Relaxed crystal structures

SrTe3O8 (P42/m), relaxed in r2SCAN+rVV10:
{"group": "P4_2/m", "cell": {"a": 6.82, "c": 6.757}, "sites": [["Sr", "2e", 0, 0, 0.25], ["Te", "2c", 0, 0.5, 0], ["Te", "4j", 0.4373, 0.219, 0], ["O", "4j", 0.119, 0.245, 0], ["O", "4j", 0.3226, 0.9546, 0], ["O", "8k", 0.1867, 0.5906, 0.1943]]}

RaTe3O8 (P42/m), relaxed in r2SCAN+rVV10:
{"group": "P4_2/m", "cell": {"a": 7.059, "c": 6.831}, "sites": [["Ra", "2e", 0, 0, 0.25], ["Te", "2c", 0, 0.5, 0], ["Te", "4j", 0.437, 0.2119, 0], ["O", "4j", 0.1375, 0.2636, 0], ["O", "4j", 0.3291, 0.9578, 0], ["O", "8k", 0.1754, 0.5979, 0.1946]]}

BaTe3O8 (P42/m), relaxed in r2SCAN+rVV10:
{"group": "P4_2/m", "cell": {"a": 6.971, "c": 6.801}, "sites": [["Ba", "2e", 0, 0, 0.25], ["Te", "2c", 0, 0.5, 0], ["Te", "4j", 0.4375, 0.2146, 0], ["O", "4j", 0.1322, 0.2578, 0], ["O", "4j", 0.3268, 0.9571, 0], ["O", "8k", 0.179, 0.5967, 0.1944]]}

MgTe3O8 (P42/m), relaxed in r2SCAN+rVV10:
{"group": "P4_2/m", "cell": {"a": 6.639, "c": 6.609}, "sites": [["Mg", "2e", 0, 0, 0.25], ["Te", "2c", 0, 0.5, 0], ["Te", "4j", 0.4359, 0.2232, 0], ["O", "4j", 0.084, 0.2164, 0], ["O", "4j", 0.3196, 0.9499, 0], ["O", "8k", 0.2018, 0.5676, 0.1926]]}

CaTe3O8 (P42/m), relaxed in r2SCAN+rVV10:
{"group": "P4_2/m", "cell": {"a": 6.722, "c": 6.702}, "sites": [["Ca", "2e", 0, 0, 0.25], ["Te", "2c", 0, 0.5, 0], ["Te", "4j", 0.4371, 0.2219, 0], ["O", "4j", 0.1065, 0.234, 0], ["O", "4j", 0.3203, 0.9527, 0], ["O", "8k", 0.1933, 0.5832, 0.1937]]}
